Relaxed structures: In0.25Ga0.75As0.1875Sb0.8125/AlAs0.125Sb0.875 on GaSb(001)

Each layer is strained to the substrate's lattice, and an alloy is one quasirandom cell.

A superlattice of the two layers (Al24As8Ga17In7Sb40), relaxed in r2SCAN:
96
Lattice="8.6394 0 0 0 8.6394 0 0 0 36.7174" pbc="T T T"
Ga 4.284 4.233 0.62
Ga 4.223 0.054 0.734
Ga 0.022 4.341 0.68
In 0.102 8.61 0.811
Sb 2.168 4.38 2.197
Sb 6.464 4.364 2.169
As 2.276 8.57 2.281
Sb 6.375 8.596 2.264
Ga 2.21 6.553 3.729
In 2.163 2.085 3.794
Ga 6.442 6.474 3.779
In 6.492 2.171 3.911
Sb 0.012 6.511 5.273
Sb 4.317 6.494 5.338
Sb 0.047 2.131 5.6
Sb 4.285 2.136 5.56
Ga 4.32 4.375 6.896
Ga 8.637 4.42 6.926
Ga 0.08 8.535 7.022
Ga 4.248 8.574 7
Sb 2.188 4.448 8.39
As 2.183 8.498 8.403
Sb 6.444 4.365 8.467
Sb 6.464 8.607 8.486
In 2.174 2.073 9.859
Ga 6.452 2.162 9.974
Ga 6.351 6.495 10.048
Ga 2.263 6.557 9.951
Sb 0.015 6.451 11.371
Sb 8.579 2.226 11.511
As 4.282 6.523 11.456
Sb 4.366 2.141 11.586
Ga 4.319 4.485 12.91
Ga 8.635 4.398 12.983
Ga 4.261 8.496 13.011
In 0.08 8.597 13.112
Sb 2.177 4.44 14.456
Sb 6.463 4.47 14.507
As 2.291 8.517 14.534
Sb 6.373 8.518 14.593
In 2.229 2.086 15.978
Ga 2.185 6.558 16.048
In 6.435 2.182 16.121
Ga 6.48 6.49 16.221
Sb 0.061 2.123 17.73
Sb 0.065 6.524 17.68
Sb 4.275 6.501 17.681
Sb 4.275 2.144 17.837
Al 0.047 4.317 19.197
Al 4.284 4.36 19.235
Al 0.126 0.009 19.327
Al 4.211 8.604 19.323
Sb 6.476 0.003 20.746
Sb 6.483 4.311 20.721
As 2.181 0.012 20.784
Sb 2.165 4.32 20.798
Al 2.164 6.592 22.195
Al 2.259 2.061 22.255
Al 6.374 2.157 22.306
Al 6.489 6.474 22.251
Sb 0.009 2.143 23.725
As 4.305 2.141 23.727
Sb 0.02 6.493 23.76
Sb 4.311 6.488 23.753
Al 4.324 0.105 25.192
Al 4.308 4.205 25.176
Al 8.636 0.01 25.289
Al 0.014 4.305 25.269
Sb 2.182 0.014 26.778
Sb 6.458 0.014 26.782
Sb 2.184 4.298 26.782
Sb 6.459 4.299 26.786
Al 2.158 2.155 28.333
Al 2.172 6.477 28.314
Al 6.467 6.495 28.334
Al 6.484 2.139 28.353
Sb 0.014 2.138 29.889
Sb 4.307 2.127 29.871
Sb 0.013 6.494 29.899
Sb 4.307 6.507 29.882
Al 4.325 4.31 31.353
Al 8.631 4.295 31.424
Al 0.107 0.019 31.495
Al 4.215 0.005 31.47
As 2.18 0.032 32.926
Sb 6.462 0.029 32.926
Sb 2.197 4.289 32.905
Sb 6.436 4.277 32.95
Al 2.184 6.573 34.283
Al 2.267 2.071 34.418
Al 6.447 6.487 34.413
Al 6.338 2.133 34.551
Sb 0.036 6.433 35.817
Sb 0.024 2.201 35.878
Sb 4.272 6.505 35.916
As 4.259 2.108 35.963
